Relaxed structures from a DFT study of the Al vacancy on Al/Sc-terminated C15 Al2Sc(110)

They can include metastable forms and reference structures, such as a clean host or a free molecule. Learned potentials proposed many of the starting structures, and made any amorphous part.

A slab (Al63Sc32), relaxed in r2SCAN with the first 32 atoms held:
95
Lattice="10.6872 -7.557 0 10.6872 7.557 0 0 0 24" pbc="T T F"
Al 5.344 -2.834 6.5
Al 10.687 -2.834 6.5
Al 16.031 -2.834 6.5
Al 2.672 0.945 6.5
Al 8.015 0.945 6.5
Al 13.359 0.945 6.5
Al 18.703 0.945 6.5
Al 10.687 4.723 6.5
Sc 10.687 -5.668 7.836
Sc 8.015 -3.779 7.836
Sc 13.359 -3.779 7.836
Al 1.336 -0.945 7.836
Al 4.008 -0.945 7.836
Al 6.679 -0.945 7.836
Al 9.351 -0.945 7.836
Al 12.023 -0.945 7.836
Al 14.695 -0.945 7.836
Al 17.367 -0.945 7.836
Sc 5.344 1.889 7.836
Sc 10.687 1.889 7.836
Sc 16.031 1.889 7.836
Sc 8.015 3.779 7.836
Sc 13.359 3.779 7.836
Al 9.351 6.612 7.836
Al 5.344 -2.834 9.172
Al 10.687 -2.834 9.172
Al 16.031 -2.834 9.172
Al 2.672 0.945 9.172
Al 8.015 0.945 9.172
Al 13.359 0.945 9.172
Al 18.703 0.945 9.172
Al 10.687 4.723 9.172
Al 9.35 -4.728 10.532
Al 12.024 -4.724 10.521
Sc 13.354 -1.901 10.52
Sc 10.68 0.013 10.521
Sc 16.041 0.026 10.509
Al 4.01 2.827 10.518
Al 6.683 2.821 10.531
Al 9.355 2.828 10.525
Al 12.02 2.843 10.511
Al 14.693 2.845 10.514
Al 17.362 2.832 10.52
Sc 8.017 5.649 10.543
Sc 13.357 5.664 10.549
Sc 10.681 -7.546 10.554
Sc 8.019 -1.907 10.557
Sc 5.35 0.014 10.557
Al 16.038 -2.839 11.839
Al 13.352 0.973 11.831
Al 10.699 -2.869 11.892
Al 5.334 -2.829 11.867
Al 2.663 0.947 11.855
Al 8.035 0.93 11.883
Al 18.695 0.941 11.872
Al 10.692 4.724 11.864
Sc 7.965 -3.809 13.146
Sc 13.38 -3.739 13.141
Al 12.007 -0.92 13.1
Al 14.716 -0.903 13.069
Sc 10.674 -5.661 13.211
Al 6.687 -0.95 13.211
Al 9.373 -0.989 13.232
Al 17.353 -0.968 13.2
Al 1.328 -0.926 13.21
Al 4.002 -0.93 13.213
Al 20.027 -0.949 13.2
Sc 5.318 1.917 13.226
Sc 10.711 1.876 13.182
Sc 16 1.88 13.173
Sc 8.056 3.746 13.161
Sc 13.352 3.804 13.152
Al 16.021 -2.839 14.587
Al 13.356 0.967 14.566
Al 10.829 -2.877 14.741
Al 5.345 -2.785 14.695
Al 8.048 0.848 14.715
Al 18.653 0.838 14.71
Al 2.66 0.938 14.68
Al 10.677 4.768 14.691
Al 13.378 -1.73 15.352
Sc 10.656 -7.522 15.679
Sc 8.079 -2.033 15.67
Sc 10.783 0.019 15.683
Sc 15.924 0.009 15.673
Sc 5.348 0.066 15.686
Sc 7.963 5.542 15.663
Sc 13.356 5.599 15.664
Al 9.359 -4.749 15.83
Al 6.609 2.808 15.895
Al 9.332 2.812 15.858
Al 12.022 2.823 15.88
Al 14.685 2.822 15.874
Al 17.363 2.812 15.864
Sc 14.357 -4.463 16.123

A slab (Al63Sc32), relaxed in r2SCAN with the first 32 atoms held:
95
Lattice="10.6872 -7.557 0 10.6872 7.557 0 0 0 24" pbc="T T F"
Al 5.344 -2.834 6.5
Al 10.687 -2.834 6.5
Al 16.031 -2.834 6.5
Al 2.672 0.945 6.5
Al 8.015 0.945 6.5
Al 13.359 0.945 6.5
Al 18.703 0.945 6.5
Al 10.687 4.723 6.5
Sc 10.687 -5.668 7.836
Sc 8.015 -3.779 7.836
Sc 13.359 -3.779 7.836
Al 1.336 -0.945 7.836
Al 4.008 -0.945 7.836
Al 6.679 -0.945 7.836
Al 9.351 -0.945 7.836
Al 12.023 -0.945 7.836
Al 14.695 -0.945 7.836
Al 17.367 -0.945 7.836
Sc 5.344 1.889 7.836
Sc 10.687 1.889 7.836
Sc 16.031 1.889 7.836
Sc 8.015 3.779 7.836
Sc 13.359 3.779 7.836
Al 9.351 6.612 7.836
Al 5.344 -2.834 9.172
Al 10.687 -2.834 9.172
Al 16.031 -2.834 9.172
Al 2.672 0.945 9.172
Al 8.015 0.945 9.172
Al 13.359 0.945 9.172
Al 18.703 0.945 9.172
Al 10.687 4.723 9.172
Sc 10.686 -7.544 10.543
Al 9.345 -4.724 10.52
Al 12.021 -4.726 10.522
Sc 8.011 -1.9 10.534
Sc 13.366 -1.904 10.546
Sc 5.337 0.015 10.546
Sc 10.692 0.011 10.533
Sc 16.027 0.01 10.546
Al 4.008 2.834 10.523
Al 6.682 2.837 10.522
Al 9.358 2.835 10.52
Al 12.029 2.836 10.523
Al 14.695 2.834 10.516
Al 17.361 2.831 10.523
Sc 8.016 5.655 10.543
Sc 13.364 5.658 10.546
Al 16.02 -2.854 11.878
Al 5.335 -2.832 11.859
Al 10.687 -2.836 11.854
Al 8.016 0.947 11.853
Al 13.369 0.943 11.859
Al 18.684 0.934 11.864
Al 2.683 0.965 11.876
Al 10.706 4.734 11.864
Sc 10.653 -5.665 13.146
Sc 8.05 3.775 13.146
Sc 7.995 -3.784 13.151
Sc 13.331 -3.783 13.192
Al 14.689 -0.958 13.191
Al 17.356 -0.979 13.214
Al 1.347 -0.91 13.213
Al 4.015 -0.93 13.19
Al 6.682 -0.942 13.179
Al 9.352 -0.944 13.171
Al 12.021 -0.947 13.178
Sc 5.374 1.894 13.191
Sc 10.709 1.895 13.151
Sc 16.023 1.891 13.174
Sc 13.367 3.777 13.173
Al 9.352 6.612 13.19
Al 5.348 -2.776 14.676
Al 10.666 -2.763 14.66
Al 15.973 -2.845 14.725
Al 8.037 0.876 14.658
Al 13.355 0.888 14.676
Al 18.692 0.866 14.687
Al 2.73 0.955 14.721
Al 10.698 4.802 14.687
Sc 10.708 -7.443 15.665
Sc 8.024 -1.979 15.651
Sc 13.319 -1.93 15.67
Sc 5.385 0.041 15.671
Sc 10.679 0.091 15.65
Sc 16.023 0.06 15.661
Sc 7.995 5.554 15.665
Sc 13.368 5.607 15.66
Al 9.354 -4.728 15.832
Al 12.019 -4.704 15.817
Al 6.685 2.814 15.822
Al 9.351 2.838 15.832
Al 12.021 2.842 15.856
Al 14.696 2.834 15.866
Al 17.371 2.826 15.856

A slab (Al63Sc32), relaxed in r2SCAN with the first 32 atoms held:
95
Lattice="10.6872 -7.557 0 10.6872 7.557 0 0 0 24" pbc="T T F"
Al 5.344 -2.834 6.5
Al 10.687 -2.834 6.5
Al 16.031 -2.834 6.5
Al 2.672 0.945 6.5
Al 8.015 0.945 6.5
Al 13.359 0.945 6.5
Al 18.703 0.945 6.5
Al 10.687 4.723 6.5
Sc 10.687 -5.668 7.836
Sc 8.015 -3.779 7.836
Sc 13.359 -3.779 7.836
Al 1.336 -0.945 7.836
Al 4.008 -0.945 7.836
Al 6.679 -0.945 7.836
Al 9.351 -0.945 7.836
Al 12.023 -0.945 7.836
Al 14.695 -0.945 7.836
Al 17.367 -0.945 7.836
Sc 5.344 1.889 7.836
Sc 10.687 1.889 7.836
Sc 16.031 1.889 7.836
Sc 8.015 3.779 7.836
Sc 13.359 3.779 7.836
Al 9.351 6.612 7.836
Al 5.344 -2.834 9.172
Al 10.687 -2.834 9.172
Al 16.031 -2.834 9.172
Al 2.672 0.945 9.172
Al 8.015 0.945 9.172
Al 13.359 0.945 9.172
Al 18.703 0.945 9.172
Al 10.687 4.723 9.172
Al 9.348 -4.728 10.521
Al 12.027 -4.721 10.535
Al 14.692 -4.721 10.538
Sc 8.007 -1.904 10.533
Sc 10.681 0.011 10.515
Sc 16.043 0.016 10.519
Al 6.678 2.829 10.53
Al 9.355 2.834 10.52
Al 12.026 2.841 10.511
Al 14.694 2.84 10.509
Al 17.361 2.828 10.515
Sc 8.025 5.649 10.541
Sc 13.361 5.66 10.545
Sc 10.689 -7.543 10.553
Sc 13.363 -1.911 10.582
Sc 5.341 0.023 10.555
Al 13.365 0.947 11.82
Al 10.694 -2.851 11.865
Al 5.335 -2.834 11.858
Al 16.029 -2.849 11.867
Al 8.019 0.946 11.859
Al 18.691 0.935 11.866
Al 2.67 0.965 11.884
Al 10.701 4.727 11.864
Sc 7.973 -3.804 13.139
Al 14.703 -0.929 13.149
Sc 10.719 1.869 13.149
Sc 10.653 -5.667 13.165
Al 6.688 -0.955 13.18
Al 9.36 -0.958 13.166
Al 17.363 -0.984 13.202
Al 1.346 -0.923 13.222
Al 4.008 -0.939 13.201
Al 12.021 -0.932 13.151
Sc 5.323 1.905 13.234
Sc 16.013 1.867 13.169
Sc 8.052 3.747 13.167
Sc 13.362 3.797 13.151
Al 9.35 6.599 13.196
Sc 13.341 -3.714 13.35
Al 13.362 0.996 14.509
Al 16.073 -2.858 14.63
Al 10.641 -2.825 14.613
Al 5.348 -2.802 14.671
Al 18.658 0.841 14.695
Al 2.722 0.945 14.729
Al 8.085 0.855 14.655
Al 10.701 4.776 14.693
Sc 8.037 -2.003 15.641
Sc 10.751 0.02 15.632
Sc 15.964 0.003 15.646
Sc 10.667 -7.489 15.679
Sc 5.423 0.024 15.675
Sc 7.998 5.546 15.679
Sc 13.374 5.59 15.671
Al 9.291 -4.73 15.83
Al 9.396 2.791 15.829
Al 11.896 -4.771 15.881
Al 6.747 2.768 15.918
Al 12.042 2.8 15.872
Al 14.684 2.8 15.874
Al 17.335 2.792 15.866
Sc 14.669 -4.61 16.333

A slab (Al63Sc32), relaxed in r2SCAN with the first 32 atoms held:
95
Lattice="10.6872 -7.557 0 10.6872 7.557 0 0 0 24" pbc="T T F"
Al 5.344 -2.834 6.5
Al 10.687 -2.834 6.5
Al 16.031 -2.834 6.5
Al 2.672 0.945 6.5
Al 8.015 0.945 6.5
Al 13.359 0.945 6.5
Al 18.703 0.945 6.5
Al 10.687 4.723 6.5
Sc 10.687 -5.668 7.836
Sc 8.015 -3.779 7.836
Sc 13.359 -3.779 7.836
Al 1.336 -0.945 7.836
Al 4.008 -0.945 7.836
Al 6.679 -0.945 7.836
Al 9.351 -0.945 7.836
Al 12.023 -0.945 7.836
Al 14.695 -0.945 7.836
Al 17.367 -0.945 7.836
Sc 5.344 1.889 7.836
Sc 10.687 1.889 7.836
Sc 16.031 1.889 7.836
Sc 8.015 3.779 7.836
Sc 13.359 3.779 7.836
Al 9.351 6.612 7.836
Al 5.344 -2.834 9.172
Al 10.687 -2.834 9.172
Al 16.031 -2.834 9.172
Al 2.672 0.945 9.172
Al 8.015 0.945 9.172
Al 13.359 0.945 9.172
Al 18.703 0.945 9.172
Al 10.687 4.723 9.172
Al 6.684 -4.716 10.518
Al 9.355 -4.724 10.524
Al 12.018 -4.728 10.528
Sc 8.018 -1.901 10.542
Sc 13.362 -1.904 10.548
Sc 5.349 0.018 10.549
Sc 10.685 0.016 10.533
Sc 16.032 0.016 10.535
Al 4.004 2.832 10.53
Al 6.673 2.834 10.519
Al 9.346 2.826 10.508
Al 12.026 2.828 10.51
Al 14.7 2.837 10.514
Sc 8.002 5.647 10.522
Sc 13.374 5.635 10.505
Sc 10.685 -7.546 10.556
Al 13.367 0.946 11.847
Al 10.687 4.709 11.829
Al 5.33 -2.817 11.867
Al 10.686 -2.83 11.864
Al 16.034 -2.841 11.872
Al 2.658 0.981 11.943
Al 8.002 0.96 11.863
Al 18.711 0.952 11.857
Sc 10.685 1.881 13.133
Sc 16.033 1.902 13.141
Al 12.049 6.532 13.123
Sc 10.631 -5.664 13.236
Sc 8.018 -3.777 13.162
Sc 13.34 -3.762 13.189
Al 6.681 -0.939 13.197
Al 9.347 -0.909 13.176
Al 12.028 -0.922 13.174
Al 14.711 -0.934 13.18
Al 17.384 -0.936 13.175
Sc 5.352 1.907 13.213
Sc 13.368 3.743 13.153
Sc 8.032 3.802 13.165
Al 9.36 6.598 13.157
Al 4.008 -0.911 13.258
Al 10.71 4.673 14.534
Al 5.374 -2.82 14.642
Al 13.375 0.907 14.649
Al 18.697 0.934 14.607
Al 10.661 -2.687 14.67
Al 16.082 -2.72 14.726
Al 8.008 0.905 14.697
Sc 2.44 0.846 14.915
Sc 16.078 0.107 15.645
Sc 8.107 5.663 15.643
Sc 8.008 -1.95 15.678
Sc 13.395 -1.871 15.657
Sc 5.341 0.068 15.737
Sc 10.689 0.121 15.657
Sc 13.416 5.438 15.71
Al 9.356 -4.692 15.826
Al 12.028 2.829 15.862
Al 14.727 2.813 15.867
Al 17.393 2.813 15.888
Al 4.059 2.853 15.859
Al 6.739 2.903 15.88
Al 9.378 2.869 15.864
Al 12.01 -4.413 15.976

A slab (Al63Sc32), relaxed in r2SCAN with the first 32 atoms held:
95
Lattice="10.6872 -7.557 0 10.6872 7.557 0 0 0 24" pbc="T T F"
Al 5.344 -2.834 6.5
Al 10.687 -2.834 6.5
Al 16.031 -2.834 6.5
Al 2.672 0.945 6.5
Al 8.015 0.945 6.5
Al 13.359 0.945 6.5
Al 18.703 0.945 6.5
Al 10.687 4.723 6.5
Sc 10.687 -5.668 7.836
Sc 8.015 -3.779 7.836
Sc 13.359 -3.779 7.836
Al 1.336 -0.945 7.836
Al 4.008 -0.945 7.836
Al 6.679 -0.945 7.836
Al 9.351 -0.945 7.836
Al 12.023 -0.945 7.836
Al 14.695 -0.945 7.836
Al 17.367 -0.945 7.836
Sc 5.344 1.889 7.836
Sc 10.687 1.889 7.836
Sc 16.031 1.889 7.836
Sc 8.015 3.779 7.836
Sc 13.359 3.779 7.836
Al 9.351 6.612 7.836
Al 5.344 -2.834 9.172
Al 10.687 -2.834 9.172
Al 16.031 -2.834 9.172
Al 2.672 0.945 9.172
Al 8.015 0.945 9.172
Al 13.359 0.945 9.172
Al 18.703 0.945 9.172
Al 10.687 4.723 9.172
Sc 10.661 -7.539 10.514
Al 9.352 -4.725 10.518
Al 12.023 -4.725 10.514
Sc 8.036 -1.907 10.53
Sc 13.359 -1.913 10.545
Sc 5.37 0.018 10.514
Sc 10.701 0.017 10.544
Sc 16.017 0.017 10.543
Al 4.008 2.832 10.514
Al 6.679 2.831 10.518
Al 9.357 2.829 10.516
Al 12.029 2.841 10.536
Al 14.69 2.841 10.536
Al 17.361 2.829 10.516
Sc 7.995 5.65 10.53
Sc 13.359 5.644 10.531
Al 5.349 -2.84 11.867
Al 10.697 -2.843 11.866
Al 16.021 -2.843 11.866
Al 2.672 0.971 11.887
Al 8.033 0.952 11.854
Al 13.359 0.958 11.873
Al 18.685 0.952 11.854
Al 10.682 4.717 11.867
Sc 8.032 -3.788 13.144
Al 4.069 -0.932 13.101
Sc 7.999 3.769 13.144
Al 11.962 6.625 13.101
Sc 10.666 -5.688 13.188
Sc 13.359 -3.794 13.188
Al 6.722 -0.96 13.165
Al 12.032 -0.952 13.188
Al 14.686 -0.952 13.188
Al 19.996 -0.96 13.165
Al 9.375 -0.938 13.179
Al 17.344 -0.938 13.179
Sc 5.365 1.869 13.188
Sc 10.702 1.907 13.178
Sc 16.017 1.908 13.178
Sc 13.359 3.893 13.334
Al 5.362 -2.793 14.64
Al 10.669 4.764 14.64
Al 10.675 -2.769 14.709
Al 16.043 -2.769 14.71
Al 8.063 0.906 14.654
Al 13.359 0.874 14.688
Al 18.656 0.907 14.654
Sc 2.672 0.678 14.814
Sc 8.005 -1.968 15.642
Sc 8.027 5.589 15.642
Sc 13.359 -1.973 15.667
Sc 5.521 0.057 15.715
Sc 10.694 0.076 15.675
Sc 16.024 0.076 15.674
Sc 21.197 0.057 15.714
Al 11.96 -4.787 15.843
Al 4.071 2.77 15.843
Al 6.65 -4.697 15.886
Al 9.288 -4.701 15.864
Al 12.022 2.814 15.855
Al 14.696 2.814 15.855
Al 6.743 2.856 15.863
Al 9.382 2.86 15.885

A slab (Al63Sc32), relaxed in r2SCAN with the first 32 atoms held:
95
Lattice="10.6872 -7.557 0 10.6872 7.557 0 0 0 24" pbc="T T F"
Al 5.344 -2.834 6.5
Al 10.687 -2.834 6.5
Al 16.031 -2.834 6.5
Al 2.672 0.945 6.5
Al 8.015 0.945 6.5
Al 13.359 0.945 6.5
Al 18.703 0.945 6.5
Al 10.687 4.723 6.5
Sc 10.687 -5.668 7.836
Sc 8.015 -3.779 7.836
Sc 13.359 -3.779 7.836
Al 1.336 -0.945 7.836
Al 4.008 -0.945 7.836
Al 6.679 -0.945 7.836
Al 9.351 -0.945 7.836
Al 12.023 -0.945 7.836
Al 14.695 -0.945 7.836
Al 17.367 -0.945 7.836
Sc 5.344 1.889 7.836
Sc 10.687 1.889 7.836
Sc 16.031 1.889 7.836
Sc 8.015 3.779 7.836
Sc 13.359 3.779 7.836
Al 9.351 6.612 7.836
Al 5.344 -2.834 9.172
Al 10.687 -2.834 9.172
Al 16.031 -2.834 9.172
Al 2.672 0.945 9.172
Al 8.015 0.945 9.172
Al 13.359 0.945 9.172
Al 18.703 0.945 9.172
Al 10.687 4.723 9.172
Sc 10.669 -7.532 10.474
Al 9.346 -4.724 10.516
Al 12.018 -4.728 10.518
Al 14.693 -4.72 10.524
Sc 8.028 -1.901 10.528
Sc 13.362 -1.911 10.543
Sc 5.371 0.026 10.516
Sc 10.696 0.013 10.537
Sc 16.018 0.021 10.548
Al 6.682 2.837 10.523
Al 9.355 2.836 10.52
Al 12.025 2.839 10.529
Al 14.69 2.838 10.532
Al 17.359 2.831 10.516
Sc 7.987 5.647 10.525
Sc 13.38 5.633 10.456
Al 5.339 -2.819 11.857
Al 10.686 -2.845 11.858
Al 16.025 -2.849 11.877
Al 13.354 0.944 11.867
Al 18.702 0.936 11.855
Al 2.675 1 11.928
Al 8.034 0.964 11.861
Al 10.67 4.666 11.944
Al 12.033 6.596 12.881
Sc 8.02 -3.775 13.132
Al 4.061 -0.89 13.133
Sc 10.639 -5.702 13.169
Sc 13.328 -3.791 13.188
Al 12.025 -0.967 13.184
Al 14.688 -0.971 13.194
Al 6.708 -0.941 13.158
Al 9.36 -0.937 13.172
Al 17.35 -0.939 13.192
Sc 5.365 1.864 13.175
Sc 10.707 1.864 13.17
Sc 15.992 1.924 13.157
Sc 8.003 3.827 13.197
Sc 13.387 3.868 13.247
Al 9.324 6.584 13.188
Al 5.349 -2.786 14.618
Al 18.609 1.005 14.581
Al 10.66 -2.787 14.693
Al 16.022 -2.784 14.737
Al 13.365 0.822 14.7
Al 8.051 0.919 14.683
Sc 2.451 0.425 15.001
Sc 10.975 5.211 15.063
Sc 7.981 -1.955 15.637
Sc 13.347 -1.983 15.682
Sc 18.687 -1.856 15.731
Sc 5.479 0.047 15.696
Sc 10.679 0.03 15.67
Sc 16.019 0.084 15.673
Al 10.271 -7.205 15.754
Al 11.955 -4.768 15.774
Al 3.978 2.65 15.752
Al 12.003 2.711 15.781
Al 14.673 2.828 15.807
Al 9.381 2.983 15.755
Al 6.614 -4.672 15.894
Al 9.248 -4.654 15.897
Al 6.69 2.837 15.864

A slab (Al63Sc32), relaxed in r2SCAN with the first 32 atoms held:
95
Lattice="10.6872 -7.557 0 10.6872 7.557 0 0 0 24" pbc="T T F"
Al 5.344 -2.834 6.5
Al 10.687 -2.834 6.5
Al 16.031 -2.834 6.5
Al 2.672 0.945 6.5
Al 8.015 0.945 6.5
Al 13.359 0.945 6.5
Al 18.703 0.945 6.5
Al 10.687 4.723 6.5
Sc 10.687 -5.668 7.836
Sc 8.015 -3.779 7.836
Sc 13.359 -3.779 7.836
Al 1.336 -0.945 7.836
Al 4.008 -0.945 7.836
Al 6.679 -0.945 7.836
Al 9.351 -0.945 7.836
Al 12.023 -0.945 7.836
Al 14.695 -0.945 7.836
Al 17.367 -0.945 7.836
Sc 5.344 1.889 7.836
Sc 10.687 1.889 7.836
Sc 16.031 1.889 7.836
Sc 8.015 3.779 7.836
Sc 13.359 3.779 7.836
Al 9.351 6.612 7.836
Al 5.344 -2.834 9.172
Al 10.687 -2.834 9.172
Al 16.031 -2.834 9.172
Al 2.672 0.945 9.172
Al 8.015 0.945 9.172
Al 13.359 0.945 9.172
Al 18.703 0.945 9.172
Al 10.687 4.723 9.172
Sc 10.669 -7.535 10.513
Al 6.696 -4.734 10.518
Al 9.361 -4.729 10.529
Al 12.02 -4.72 10.522
Al 14.683 -4.721 10.524
Sc 8.026 -1.91 10.541
Sc 5.364 0.02 10.509
Sc 10.683 0.009 10.534
Sc 16.032 0.013 10.544
Al 6.663 2.834 10.518
Al 9.345 2.835 10.517
Al 12.023 2.833 10.507
Al 14.711 2.827 10.501
Sc 13.352 5.645 10.515
Sc 8.004 5.652 10.544
Sc 13.354 -1.897 10.552
Al 5.372 -2.83 11.84
Al 10.694 -2.829 11.876
Al 16 -2.82 11.868
Al 2.637 0.946 11.886
Al 18.74 0.925 11.881
Al 8.01 0.964 11.859
Al 13.362 0.96 11.851
Al 10.683 4.696 11.888
Al 4.05 -0.933 13.108
Sc 10.69 1.873 13.124
Sc 7.928 3.798 13.124
Sc 13.459 3.774 13.081
Sc 10.666 -5.702 13.228
Sc 8.053 -3.78 13.155
Sc 13.341 -3.741 13.205
Al 6.7 -0.934 13.178
Al 9.356 -0.916 13.194
Al 12.017 -0.911 13.194
Al 14.681 -0.904 13.198
Al 17.349 -0.919 13.196
Sc 5.334 1.878 13.195
Sc 16.057 1.909 13.152
Al 11.99 6.535 13.182
Al 9.336 6.512 13.265
Al 5.396 -2.826 14.567
Al 10.664 -2.714 14.742
Al 16.011 -2.72 14.716
Al 8.025 0.94 14.684
Al 18.703 0.888 14.699
Al 13.336 0.999 14.683
Sc 2.651 0.78 14.807
Al 2.83 -1.967 15.507
Al 11.982 3.235 15.547
Al 9.405 3.121 15.609
Sc 8.003 -1.931 15.662
Sc 13.336 -1.878 15.683
Sc 18.6 -1.907 15.716
Sc 5.395 0.007 15.719
Sc 15.998 0.145 15.678
Sc 10.68 0.175 15.659
Sc 10.649 7.522 15.77
Al 6.665 -4.693 15.863
Al 9.301 -4.696 15.878
Al 11.952 -4.707 15.877
Al 14.731 -4.685 15.862
Al 6.731 2.891 15.864
Al 14.687 2.912 15.862

A slab (Al63Sc32), relaxed in r2SCAN with the first 32 atoms held:
95
Lattice="10.6872 -7.557 0 10.6872 7.557 0 0 0 24" pbc="T T F"
Al 5.344 -2.834 6.5
Al 10.687 -2.834 6.5
Al 16.031 -2.834 6.5
Al 2.672 0.945 6.5
Al 8.015 0.945 6.5
Al 13.359 0.945 6.5
Al 18.703 0.945 6.5
Al 10.687 4.723 6.5
Sc 10.687 -5.668 7.836
Sc 8.015 -3.779 7.836
Sc 13.359 -3.779 7.836
Al 1.336 -0.945 7.836
Al 4.008 -0.945 7.836
Al 6.679 -0.945 7.836
Al 9.351 -0.945 7.836
Al 12.023 -0.945 7.836
Al 14.695 -0.945 7.836
Al 17.367 -0.945 7.836
Sc 5.344 1.889 7.836
Sc 10.687 1.889 7.836
Sc 16.031 1.889 7.836
Sc 8.015 3.779 7.836
Sc 13.359 3.779 7.836
Al 9.351 6.612 7.836
Al 5.344 -2.834 9.172
Al 10.687 -2.834 9.172
Al 16.031 -2.834 9.172
Al 2.672 0.945 9.172
Al 8.015 0.945 9.172
Al 13.359 0.945 9.172
Al 18.703 0.945 9.172
Al 10.687 4.723 9.172
Sc 10.681 -7.538 10.528
Al 6.691 -4.718 10.524
Al 9.357 -4.723 10.523
Al 12.02 -4.722 10.523
Al 14.685 -4.723 10.531
Sc 8.016 -1.902 10.545
Sc 13.367 -1.899 10.549
Sc 5.345 0.014 10.54
Sc 10.688 0.011 10.523
Sc 16.039 0.017 10.543
Al 6.662 2.83 10.511
Al 9.344 2.831 10.508
Al 12.027 2.831 10.509
Al 14.709 2.835 10.51
Sc 8.004 5.65 10.523
Sc 13.362 5.639 10.505
Al 13.373 0.95 11.845
Al 5.344 -2.817 11.868
Al 10.688 -2.824 11.863
Al 16.02 -2.828 11.871
Al 2.637 0.949 11.912
Al 18.736 0.938 11.869
Al 7.999 0.959 11.854
Al 10.69 4.69 11.865
Sc 10.686 1.859 13.1
Sc 16.038 1.914 13.138
Sc 7.943 3.793 13.114
Sc 13.439 3.761 13.12
Sc 10.661 -5.654 13.219
Sc 8.028 -3.771 13.172
Sc 13.344 -3.742 13.195
Al 4.007 -0.922 13.231
Al 6.679 -0.931 13.199
Al 9.344 -0.911 13.17
Al 12.029 -0.917 13.174
Al 14.705 -0.923 13.194
Al 17.376 -0.918 13.196
Sc 5.339 1.902 13.196
Al 9.333 6.519 13.152
Al 11.998 6.524 13.156
Al 5.341 -2.785 14.661
Al 10.658 -2.683 14.691
Al 16.068 -2.706 14.736
Al 8.017 0.933 14.676
Al 13.375 0.925 14.656
Al 18.729 0.917 14.654
Sc 2.528 0.831 14.857
Al 10.567 7.331 15.45
Sc 10.687 0.169 15.635
Al 11.991 2.978 15.601
Al 9.429 3.051 15.575
Sc 7.999 -1.916 15.677
Sc 13.377 -1.858 15.674
Sc 5.39 0.089 15.735
Sc 16.06 0.143 15.652
Sc 8.084 5.671 15.694
Al 9.334 -4.662 15.836
Sc 13.283 5.532 15.766
Al 6.684 -4.719 15.86
Al 12.001 -4.493 15.896
Al 4.065 2.871 15.859
Al 6.761 2.914 15.87
Al 14.691 2.861 15.868

A slab (Al63Sc32), relaxed in r2SCAN with the first 32 atoms held:
95
Lattice="10.6872 -7.557 0 10.6872 7.557 0 0 0 24" pbc="T T F"
Al 5.344 -2.834 6.5
Al 10.687 -2.834 6.5
Al 16.031 -2.834 6.5
Al 2.672 0.945 6.5
Al 8.015 0.945 6.5
Al 13.359 0.945 6.5
Al 18.703 0.945 6.5
Al 10.687 4.723 6.5
Sc 10.687 -5.668 7.836
Sc 8.015 -3.779 7.836
Sc 13.359 -3.779 7.836
Al 1.336 -0.945 7.836
Al 4.008 -0.945 7.836
Al 6.679 -0.945 7.836
Al 9.351 -0.945 7.836
Al 12.023 -0.945 7.836
Al 14.695 -0.945 7.836
Al 17.367 -0.945 7.836
Sc 5.344 1.889 7.836
Sc 10.687 1.889 7.836
Sc 16.031 1.889 7.836
Sc 8.015 3.779 7.836
Sc 13.359 3.779 7.836
Al 9.351 6.612 7.836
Al 5.344 -2.834 9.172
Al 10.687 -2.834 9.172
Al 16.031 -2.834 9.172
Al 2.672 0.945 9.172
Al 8.015 0.945 9.172
Al 13.359 0.945 9.172
Al 18.703 0.945 9.172
Al 10.687 4.723 9.172
Sc 10.692 -7.547 10.548
Al 9.338 -4.722 10.51
Al 12.019 -4.728 10.517
Sc 8.011 -1.904 10.544
Sc 13.359 -1.897 10.532
Sc 5.34 0.01 10.548
Sc 10.689 0.013 10.542
Sc 16.029 0.013 10.542
Al 4.011 2.829 10.517
Al 6.693 2.835 10.51
Al 9.364 2.837 10.526
Al 12.027 2.837 10.526
Al 14.691 2.837 10.526
Al 17.354 2.837 10.525
Sc 8.02 5.652 10.544
Sc 13.359 5.652 10.548
Al 5.306 -2.813 11.877
Al 10.682 -2.844 11.852
Al 16.036 -2.843 11.851
Al 8.039 0.936 11.855
Al 13.359 0.944 11.866
Al 18.68 0.936 11.855
Al 2.672 0.962 11.884
Al 10.725 4.744 11.877
Sc 10.599 -5.679 13.119
Sc 13.36 -3.75 13.118
Sc 5.432 1.878 13.119
Sc 7.994 -3.791 13.155
Al 6.689 -0.958 13.187
Al 9.36 -0.968 13.185
Al 12.024 -0.96 13.181
Al 14.694 -0.96 13.181
Al 17.358 -0.967 13.185
Sc 10.699 1.88 13.175
Sc 16.019 1.88 13.174
Sc 8.037 3.766 13.155
Sc 13.359 3.778 13.183
Al 9.342 6.599 13.187
Al 1.35 -0.864 13.28
Al 3.994 -0.864 13.279
Al 5.336 -2.768 14.692
Al 10.696 -2.819 14.675
Al 16.023 -2.818 14.675
Al 8.045 0.863 14.674
Al 13.359 0.854 14.698
Al 18.673 0.864 14.674
Al 10.695 4.789 14.691
Al 12.07 -4.999 15.576
Sc 13.36 -2.041 15.631
Al 3.964 2.564 15.578
Sc 8.036 -2.005 15.657
Sc 5.44 0.048 15.691
Sc 10.701 0.047 15.663
Sc 16.018 0.048 15.663
Sc 21.276 0.046 15.691
Sc 7.995 5.552 15.657
Sc 13.359 5.566 15.709
Al 9.356 -4.757 15.846
Al 6.676 2.8 15.846
Al 9.357 2.824 15.846
Al 17.362 2.825 15.846
Al 12.026 2.831 15.857
Al 14.693 2.831 15.857
